Relaxed structures: P42/mnm IrO2(100) on P-3m1 CaI2(0001)

5 cells of IrO2(100) on 4 of CaI2(0001), with [010] along [11-20]; the film is strained by +0.1% and −1.9% in the plane and +1.1% along its normal. The learned potential PET-MAD placed the film on the substrate, for up to three pairs of terminations. DFT then relaxed up to 6 Å on each side of the interface, with the rest of the substrate held and the rest of the film rigid, and the same atoms of each slab alone.

The interface (12 Ca, 24 I, 30 Ir and 60 O atoms), relaxed in r2SCAN+rVV10:
126
Lattice="4.4726 0 0 0 15.4937 0 0 0 48" pbc="T T F"
I 2.234 1.289 7.059
I 4.471 5.162 7.059
I 2.234 9.035 7.059
I 4.471 12.909 7.059
Ca 2.233 3.868 8.825
Ca 4.469 7.742 8.825
Ca 2.233 11.615 8.825
Ca 4.469 15.489 8.825
I 4.472 2.583 10.602
I 2.236 6.456 10.602
I 4.472 10.33 10.602
I 2.236 14.203 10.602
I 2.236 1.291 14.067
I 0 5.165 14.067
I 2.236 9.038 14.067
I 0 12.911 14.067
Ca 0 0 15.846
Ca 2.236 3.873 15.846
Ca 0 7.747 15.846
Ca 2.236 11.62 15.846
I 0 2.582 17.625
I 2.236 6.456 17.625
I 0 10.329 17.625
I 2.236 14.202 17.625
I 4.467 5.187 21.094
I 2.224 9.015 21.127
I 4.462 12.949 21.098
I 2.22 1.223 21.151
Ca 2.236 3.87 22.838
Ca 2.231 11.643 22.848
Ca 4.456 7.736 22.921
Ca 4.449 15.452 22.963
I 0.012 2.579 24.575
I 0.006 10.375 24.577
I 2.206 6.43 24.711
I 2.193 14.159 24.793
O 4.241 0.204 27.546
O 4.237 12.58 27.547
O 4.178 3.307 27.618
O 4.232 6.39 27.59
O 4.187 9.472 27.607
Ir 0.502 14.137 28.444
Ir 0.485 1.743 28.476
Ir 0.486 4.84 28.494
Ir 0.487 7.941 28.492
Ir 0.485 11.038 28.472
O 1.484 0.193 29.25
O 1.473 3.289 29.279
O 1.478 6.39 29.274
O 1.474 9.493 29.275
O 1.484 12.587 29.25
O 3.747 14.137 29.95
O 3.742 1.746 29.977
O 3.739 4.841 29.991
O 3.74 7.939 29.989
O 3.743 11.035 29.974
Ir 2.759 0.191 30.724
Ir 2.755 3.289 30.74
Ir 2.753 6.391 30.743
Ir 2.755 9.492 30.738
Ir 2.759 12.589 30.723
O 1.845 1.736 31.58
O 1.843 4.839 31.586
O 1.843 7.942 31.585
O 1.846 11.044 31.579
O 1.847 14.136 31.572
O 4.091 0.192 32.174
O 4.091 3.291 32.184
O 4.089 6.391 32.186
O 4.091 9.492 32.182
O 4.091 12.591 32.174
Ir 0.518 1.74 33.017
Ir 0.516 4.841 33.02
Ir 0.517 7.941 33.02
Ir 0.518 11.041 33.016
Ir 0.519 14.138 33.013
O 1.41 0.194 33.867
O 1.41 3.292 33.867
O 1.41 6.391 33.867
O 1.41 9.49 33.867
O 1.41 12.588 33.867
O 3.647 1.743 34.431
O 3.647 4.842 34.431
O 3.647 7.941 34.431
O 3.647 11.04 34.431
O 3.647 14.138 34.431
Ir 2.755 0.198 35.28
Ir 2.755 3.297 35.28
Ir 2.755 6.396 35.28
Ir 2.755 9.494 35.28
Ir 2.755 12.593 35.28
O 1.869 1.746 36.147
O 1.869 4.845 36.147
O 1.869 7.944 36.147
O 1.869 11.043 36.147
O 1.869 14.141 36.147
O 4.105 0.197 36.692
O 4.105 3.296 36.692
O 4.105 6.394 36.692
O 4.105 9.493 36.692
O 4.105 12.592 36.692
Ir 0.524 1.747 37.559
Ir 0.524 4.846 37.559
Ir 0.524 7.945 37.559
Ir 0.524 11.043 37.559
Ir 0.524 14.142 37.559
O 1.427 0.198 38.413
O 1.427 3.297 38.413
O 1.427 6.395 38.413
O 1.427 9.494 38.413
O 1.427 12.593 38.413
O 3.658 1.746 38.969
O 3.658 4.845 38.969
O 3.658 7.943 38.969
O 3.658 11.042 38.969
O 3.658 14.141 38.969
Ir 2.724 0.197 39.828
Ir 2.724 3.296 39.828
Ir 2.724 6.394 39.828
Ir 2.724 9.493 39.828
Ir 2.724 12.592 39.828
O 2.199 1.746 40.856
O 2.199 4.845 40.856
O 2.199 7.944 40.856
O 2.199 11.043 40.856
O 2.199 14.141 40.856

The strained slab of P42/mnm IrO2(100) alone (30 Ir and 60 O atoms), relaxed in r2SCAN+rVV10:
90
Lattice="4.4726 0 0 0 15.4937 0 0 0 26.88" pbc="T T F"
O 4.224 0.193 6.856
O 4.224 3.292 6.855
O 4.223 6.39 6.854
O 4.223 9.489 6.854
O 4.224 12.587 6.855
Ir 0.473 1.742 7.766
Ir 0.473 4.841 7.765
Ir 0.473 7.939 7.765
Ir 0.474 11.038 7.765
Ir 0.473 14.137 7.766
O 1.459 0.193 8.563
O 1.459 3.292 8.563
O 1.459 6.39 8.563
O 1.459 9.488 8.563
O 1.459 12.587 8.563
O 3.718 1.742 9.265
O 3.718 4.841 9.264
O 3.718 7.94 9.264
O 3.718 11.038 9.264
O 3.718 14.137 9.265
Ir 2.736 0.193 10.027
Ir 2.737 3.292 10.027
Ir 2.737 6.39 10.027
Ir 2.737 9.489 10.027
Ir 2.737 12.587 10.027
O 1.829 1.742 10.877
O 1.829 4.841 10.877
O 1.829 7.939 10.877
O 1.829 11.038 10.877
O 1.829 14.137 10.877
O 4.075 0.193 11.471
O 4.075 3.291 11.471
O 4.075 6.39 11.471
O 4.075 9.489 11.471
O 4.075 12.588 11.471
Ir 0.499 1.742 12.311
Ir 0.499 4.841 12.311
Ir 0.499 7.939 12.311
Ir 0.499 11.038 12.311
Ir 0.499 14.137 12.311
O 1.391 0.193 13.16
O 1.391 3.291 13.16
O 1.391 6.39 13.16
O 1.391 9.489 13.16
O 1.391 12.588 13.16
O 3.628 1.743 13.724
O 3.628 4.841 13.724
O 3.628 7.94 13.724
O 3.628 11.039 13.724
O 3.628 14.138 13.724
Ir 2.736 0.197 14.574
Ir 2.736 3.296 14.574
Ir 2.736 6.395 14.574
Ir 2.736 9.493 14.574
Ir 2.736 12.592 14.574
O 1.85 1.746 15.44
O 1.85 4.844 15.44
O 1.85 7.943 15.44
O 1.85 11.042 15.44
O 1.85 14.14 15.44
O 4.086 0.196 15.986
O 4.086 3.295 15.986
O 4.086 6.394 15.986
O 4.086 9.492 15.986
O 4.086 12.591 15.986
Ir 0.505 1.746 16.853
Ir 0.505 4.845 16.853
Ir 0.505 7.944 16.853
Ir 0.505 11.043 16.853
Ir 0.505 14.141 16.853
O 1.408 0.197 17.707
O 1.408 3.296 17.707
O 1.408 6.394 17.707
O 1.408 9.493 17.707
O 1.408 12.592 17.707
O 3.639 1.745 18.263
O 3.639 4.844 18.263
O 3.639 7.942 18.263
O 3.639 11.041 18.263
O 3.639 14.14 18.263
Ir 2.705 0.196 19.121
Ir 2.705 3.295 19.121
Ir 2.705 6.394 19.121
Ir 2.705 9.492 19.121
Ir 2.705 12.591 19.121
O 2.179 1.745 20.15
O 2.179 4.844 20.15
O 2.179 7.943 20.15
O 2.179 11.042 20.15
O 2.179 14.14 20.15
